Relaxed point defects in LiFeAl4O8 (F-43m)

Each is one defect in a periodic cell, named by the atoms that it adds and removes. Nearby atoms may have rearranged, and its site needn't be the most stable one. Unless it was free, the lattice is the bulk crystal's, which may come from another functional.

One O vacancy (Al32Fe8Li8O63), relaxed in r2SCAN+U:
111
Lattice="-8.0207 0 -8.0207 0 -8.0207 8.0207 -8.0207 8.0207 0" pbc="T T T"
Li -12.041 4.015 -8.006
Fe -10.031 2.018 -6.012
Fe -14.026 6.011 -6.004
Al -11.014 5.044 -5.052
Al -9.051 -1.044 -5.038
Al -13.064 2.993 -5.019
O -7.164 -0.808 -4.882
O -8.904 0.927 -4.919
O -11.09 3.096 -4.92
O -12.879 4.876 -4.889
Al -7.001 1.026 -4.801
Li -12.04 0.008 -3.999
Li -16.026 4.007 -4.015
Li -8.064 4.023 -3.998
Li -12.029 7.981 -4.018
O -8.938 -0.894 -3.098
O -12.876 3.148 -3.13
O -11.096 4.921 -3.108
Al -6.986 -1.059 -2.972
O -7.119 0.932 -3.01
Al -11.011 2.976 -2.972
Al -13.061 5.029 -3.007
O -6.927 -2.909 -2.922
O -5.118 -1.098 -2.915
Al -9.089 1.036 -2.94
O -10.932 1.095 -2.917
O -9.125 2.899 -2.907
Fe -10.044 -2.017 -2.024
Fe -14.03 2.011 -2.046
Fe -10.039 5.999 -2.011
Fe -5.99 2.027 -1.931
Al -9.046 -5.033 -1.052
Al -6.988 -2.959 -1.072
O -5.118 -2.903 -1.109
O -6.919 -1.098 -1.109
Al -10.993 1.032 -1.065
O -9.13 1.099 -1.098
O -10.929 2.901 -1.099
Al -13.058 -1.028 -1.02
Al -5.047 -1.043 -1.049
Al -2.971 1.042 -1.035
Al -9.067 2.97 -1.038
Al -6.978 5.04 -1.009
O -8.94 -3.087 -0.901
O -11.098 -0.916 -0.913
O -3.098 -0.898 -0.897
O -4.898 0.9 -0.887
O -7.128 3.095 -0.904
O -8.937 4.913 -0.91
O -7.159 -4.862 -0.83
O -12.892 0.875 -0.846
Li -8.229 7.802 -0.217
Li -8.022 0.006 0.006
Li -12.031 4.008 -0.046
O -8.898 -4.916 0.913
O -7.118 -3.001 0.921
O -4.898 -0.89 0.898
O -12.889 -0.836 0.882
O -11.02 0.921 0.916
O -3.094 0.906 0.906
O -8.929 3.098 0.895
O -7.16 4.865 0.867
Al -6.993 -4.792 1.005
Al -9.088 -2.937 1.03
Al -10.99 -1.06 1.033
Al -2.971 -1.039 1.04
Al -12.816 1.014 1.001
Al -9.034 5.036 1.041
O -5.214 -5.213 1.051
O -10.931 -2.915 1.091
O -2.908 -2.914 1.098
O -9.128 -1.095 1.102
O -1.096 -1.095 1.111
O -6.915 1.104 1.116
Al -5.046 1.053 1.061
O -5.106 2.907 1.11
Al -6.974 2.989 1.057
Fe -5.99 -1.932 2.027
Fe -9.956 2.022 2.031
O -5.219 -6.962 2.797
O -6.975 -5.216 2.791
Al -5.064 -5.066 2.949
O -9.126 -2.913 2.893
O -1.11 -2.916 2.913
O -10.931 -1.101 2.9
O -2.912 -1.109 2.909
O -5.106 1.101 2.919
O -6.922 2.905 2.922
Al -2.975 -2.979 2.96
Al -9.069 -1.045 2.974
Al -6.972 1.044 3.003
O -3.15 -4.947 3.076
O -4.95 -3.149 3.072
O -7.129 -0.917 3.106
O -8.927 0.886 3.11
O -4.95 -4.951 4.87
O -3.133 -3.134 4.887
O -8.943 -0.926 4.918
O -7.166 0.841 4.885
Al -2.974 -5.063 5.041
Al -9.038 1.031 5.043
O -2.909 -6.925 5.11
O -1.11 -5.113 5.1
Al -5.065 -2.974 5.053
O -6.925 -2.917 5.118
O -5.112 -1.115 5.111
Al -6.985 -1.032 5.051
O -1.095 -6.909 6.928
O -2.91 -5.11 6.911
O -5.108 -2.917 6.914
O -6.912 -1.103 6.931
